Relaxed structures from a DFT study of interstitial O in amorphous Ga-Zn oxide (Ga:Zn = 1:1)

They can include metastable forms and reference structures, such as a clean host or a free molecule. Learned potentials proposed many of the starting structures, and made any amorphous part.

A periodic cell (Ga36O91Zn36, charge -2), relaxed in r2SCAN:
163
Lattice="12.65 0 0 0 12.65 0 0 0 12.65" pbc="T T T"
O 7.791 7.24 0.051
O 7.151 10.078 0.141
O 5.385 3.455 0.151
Zn 10.719 0.181 0.32
O 10.125 9.228 0.336
O 5.524 0.482 0.526
Ga 6.407 8.414 0.539
O 11.113 6.591 0.691
Ga 9.23 3.143 0.802
O 1.763 0.421 0.881
Zn 6.991 11.905 0.915
Ga 3.776 12.256 0.878
O 10.697 2.003 1.041
Ga 3.915 4.204 1.004
Zn 9.454 7.523 1.043
Zn 2.574 9.359 1.141
Ga 6.138 2.107 1.152
O 2.507 3.051 1.244
Zn 11.692 9.844 1.189
O 0.888 10.437 1.166
O 1.091 5.911 1.274
O 4.251 10.45 1.275
O 7.891 2.205 1.722
O 11.362 11.813 1.842
O 9.56 4.608 1.857
Ga 11.998 5.652 1.999
O 3.983 5.654 2.108
Ga 0.576 12.087 2.113
O 6.153 8.303 2.361
Ga 2.262 1.649 2.492
Ga 2.323 6.375 2.53
O 3.551 0.314 2.594
Ga 11.617 2.28 2.576
O 2.395 8.199 2.68
O 5.311 2.554 2.77
O 12.269 3.996 2.821
O 0.409 1.215 2.87
O 6.643 12.075 2.862
Zn 5.454 6.621 2.962
O 9.083 7.307 2.973
Zn 5.145 10.177 3.037
Ga 8.592 5.449 3.141
O 11.655 9.261 3.086
O 6.749 5.192 3.235
Zn 5.249 0.634 3.399
Zn 10.498 11.132 3.414
Zn 8.486 1.901 3.639
Zn 0.903 9.351 3.648
O 11.751 6.511 3.66
O 8.949 10.07 3.694
Zn 7.645 8.584 3.825
O 0.994 11.303 3.804
Ga 10.619 7.992 3.896
Ga 6.058 3.663 4.042
O 9.159 0.158 4.088
O 10.523 2.337 4.112
O 2.359 2.519 4.153
Zn 1.028 3.832 4.244
O 1.958 5.603 4.172
Ga 7.794 11.45 4.242
O 3.692 10.21 4.326
O 6.462 10.025 4.538
Zn 3.291 8.424 4.632
Zn 10.932 4.222 4.73
O 9.248 4.998 4.768
O 4.589 6.934 4.772
O 7.349 2.776 4.978
O 4.498 0.783 5.198
Zn 0.423 6.496 5.173
O 1.422 8.257 5.236
O 11.207 11.676 5.19
Ga 10.607 0.857 5.322
O 4.652 3.856 5.253
Zn 3.475 5.402 5.362
O 7.455 7.432 5.412
Ga 0.418 11.932 5.438
Ga 3.603 2.35 5.468
Zn 3.49 11.629 5.5
O 12.548 4.47 5.696
O 10.607 8.433 5.703
O 12.471 1.133 5.927
Ga 5.876 6.945 6.143
O 7.41 12.03 6.06
Zn 8.406 5.952 6.186
Zn 6.267 10.05 6.401
O 1.977 12.419 6.378
Zn 5.826 0.373 6.519
Zn 10.865 10.239 6.512
O 9.639 1.259 6.853
Zn 7.228 3.321 6.891
O 6.575 5.36 7.03
O 0.222 10.495 6.985
O 4.834 11.291 6.974
O 2.613 2.534 7.085
Zn 0.983 8.614 7.068
Ga 1.197 1.281 7.159
O 3.167 5.602 7.249
O 12.56 6.854 7.173
Ga 10.811 7.427 7.26
O 5.119 8.11 7.331
O 9.802 5.951 7.443
Ga 8.63 12.44 7.378
O 6.078 1.939 7.566
Zn 12.584 4.875 7.563
O 9.598 10.954 7.728
O 7.109 9.752 8.074
Ga 2.949 4.061 8.24
Zn 3.447 7.271 8.239
Zn 10.044 2.251 8.486
Ga 1.053 11.25 8.502
O 2.092 8.559 8.606
O 10.394 8.628 8.562
O 0.495 0.449 8.706
O 8.459 3.488 8.69
Ga 4.448 11.138 8.738
O 11.321 3.808 8.829
Zn 5.854 5.315 8.842
Ga 8.773 9.55 8.804
O 1.251 4.193 8.862
O 7.93 0.257 9.038
Ga 6.011 8.507 9.037
Zn 9.76 5.012 9.082
O 2.725 11.661 9.061
Ga 6.353 1.19 9.209
O 4.431 4.045 9.31
O 4.947 6.912 9.604
O 5.113 12.62 9.617
O 7.675 8.095 9.829
O 4.867 9.731 9.822
O 10.487 1.014 9.871
O 0.403 10.288 9.95
Ga -0.001 3.733 10.136
Zn 11.285 9.499 10.12
Ga 12.203 0.71 10.328
Zn 3.374 0.381 10.384
O 7.052 5.251 10.431
Ga 1.385 8.482 10.365
O 9.449 10.37 10.419
Ga 7.783 3.552 10.474
Zn 9.152 12.449 10.464
O 6.314 2.44 10.554
O 9.812 6.157 10.659
O 2.314 6.865 10.74
O 12.264 7.956 10.85
Ga 8.061 6.71 10.95
O 3.219 2.133 11.048
Ga 4.623 3.291 11.018
O 0.323 2.221 11.068
Ga 4.082 6.732 11.239
O 12.546 5.038 11.394
Ga 11.415 6.49 11.524
Zn 4.089 9.918 11.589
O 9.042 3.262 11.681
O 12.157 12.19 11.719
O 2.216 9.308 11.82
O 3.234 11.741 11.819
O 3.608 5.006 11.94
Zn 1.211 11.117 11.871
Zn 1.612 5.648 12.06
Ga 8.887 10.281 12.204
Zn 1.77 1.996 12.341
O 4.851 8.045 12.278
O 8.879 12.154 12.449

A periodic cell (Ga36O91Zn36, charge -2), relaxed in HSE06:
163
Lattice="12.65 0 0 0 12.65 0 0 0 12.65" pbc="T T T"
O 7.791 7.25 0.042
O 5.376 3.448 0.145
O 7.159 10.079 0.154
Zn 10.723 0.183 0.326
O 10.125 9.229 0.334
O 5.531 0.483 0.531
Ga 6.41 8.419 0.539
O 11.109 6.571 0.683
Ga 9.225 3.15 0.808
O 1.767 0.414 0.883
Zn 7.008 11.915 0.921
Ga 3.789 12.251 0.882
O 10.686 2.007 1.05
Ga 3.913 4.203 0.997
Zn 9.457 7.519 1.038
Ga 6.137 2.11 1.149
Zn 2.571 9.366 1.145
O 2.509 3.051 1.239
Zn 11.682 9.851 1.206
O 0.885 10.438 1.172
O 1.093 5.911 1.28
O 4.247 10.453 1.293
O 7.885 2.212 1.719
O 9.536 4.61 1.863
O 11.365 11.815 1.85
Ga 12.005 5.66 1.997
O 3.978 5.652 2.098
Ga 0.578 12.088 2.114
O 6.15 8.295 2.358
Ga 2.262 1.651 2.482
Ga 2.325 6.374 2.531
O 3.553 0.325 2.584
Ga 11.616 2.282 2.574
O 2.388 8.194 2.679
O 5.314 2.565 2.76
O 12.258 4 2.812
O 0.411 1.223 2.851
O 6.681 12.137 2.863
Zn 5.45 6.613 2.964
O 9.088 7.312 2.972
Zn 5.123 10.141 3.048
Ga 8.587 5.458 3.146
O 11.65 9.26 3.095
O 6.749 5.193 3.245
Zn 5.246 0.646 3.39
Zn 10.508 11.135 3.433
Zn 8.487 1.892 3.635
O 11.754 6.518 3.651
Zn 0.898 9.352 3.652
O 8.944 10.088 3.684
Zn 7.645 8.602 3.823
O 0.986 11.307 3.807
Ga 10.619 7.988 3.897
Ga 6.057 3.663 4.037
O 9.178 0.164 4.106
O 10.537 2.333 4.115
O 2.351 2.518 4.144
Zn 1.024 3.84 4.23
O 1.963 5.603 4.171
Ga 7.801 11.469 4.23
O 3.689 10.191 4.348
O 6.465 10.056 4.521
Zn 3.27 8.407 4.642
Zn 10.927 4.219 4.714
O 9.253 5.02 4.767
O 4.584 6.927 4.777
O 7.35 2.784 4.968
O 4.497 0.784 5.194
O 4.646 3.84 5.242
Zn 0.418 6.492 5.17
O 1.407 8.254 5.242
O 11.214 11.676 5.207
Ga 10.619 0.859 5.331
Zn 3.479 5.392 5.366
O 7.435 7.442 5.404
Ga 0.42 11.928 5.444
Ga 3.591 2.343 5.456
Zn 3.499 11.624 5.508
O 12.543 4.473 5.686
O 10.6 8.432 5.7
O 12.481 1.124 5.935
Ga 5.869 6.947 6.144
O 7.417 12.038 6.058
Zn 8.395 5.969 6.177
Zn 6.299 10.09 6.39
O 1.977 12.407 6.377
Zn 5.827 0.381 6.512
Zn 10.868 10.241 6.53
O 9.655 1.252 6.86
Zn 7.202 3.328 6.881
O 6.566 5.36 7.027
O 0.226 10.493 7
O 4.847 11.296 6.975
O 2.614 2.521 7.079
Zn 0.968 8.605 7.077
Ga 1.206 1.263 7.164
O 12.539 6.849 7.168
O 3.164 5.587 7.252
Ga 10.799 7.428 7.254
O 5.109 8.083 7.345
Ga 8.635 12.445 7.376
O 9.766 5.981 7.456
O 6.089 1.933 7.573
Zn 12.584 4.871 7.554
O 9.584 10.954 7.731
O 7.119 9.718 8.053
Ga 2.948 4.047 8.235
Zn 3.444 7.257 8.253
Zn 10.039 2.253 8.497
O 10.396 8.642 8.545
Ga 1.056 11.243 8.516
O 2.075 8.534 8.615
O 0.506 0.442 8.711
O 8.46 3.486 8.705
Ga 4.453 11.14 8.731
O 11.322 3.817 8.826
O 1.251 4.179 8.849
Zn 5.845 5.317 8.85
Ga 8.771 9.546 8.805
O 7.933 0.255 9.034
Ga 6.01 8.502 9.029
Zn 9.755 5.013 9.075
O 2.732 11.65 9.056
Ga 6.364 1.19 9.212
O 4.423 4.037 9.31
O 4.945 6.91 9.619
O 5.123 12.62 9.601
O 7.67 8.095 9.828
O 4.881 9.737 9.809
O 10.495 1.008 9.87
O 0.401 10.284 9.956
Ga 0.001 3.737 10.126
Zn 11.286 9.484 10.113
Ga 12.208 0.716 10.327
Zn 3.4 0.368 10.392
O 7.059 5.254 10.426
Ga 1.381 8.479 10.373
O 9.442 10.357 10.421
O 6.313 2.444 10.547
Ga 7.779 3.556 10.48
Zn 9.163 12.433 10.451
O 9.809 6.161 10.656
O 2.32 6.877 10.765
Ga 8.061 6.714 10.946
O 12.263 7.947 10.852
O 3.225 2.123 11.049
Ga 4.619 3.284 11.015
O 0.328 2.228 11.055
Ga 4.084 6.735 11.25
O 12.552 5.043 11.377
Ga 11.411 6.481 11.519
Zn 4.083 9.911 11.57
O 9.027 3.277 11.693
O 12.168 12.206 11.72
O 2.215 9.313 11.82
O 3.246 11.738 11.828
O 3.613 5.009 11.941
Zn 1.214 11.119 11.885
Zn 1.61 5.647 12.063
Ga 8.888 10.278 12.205
Zn 1.773 1.988 12.337
O 4.857 8.05 12.278
O 8.891 12.146 12.441
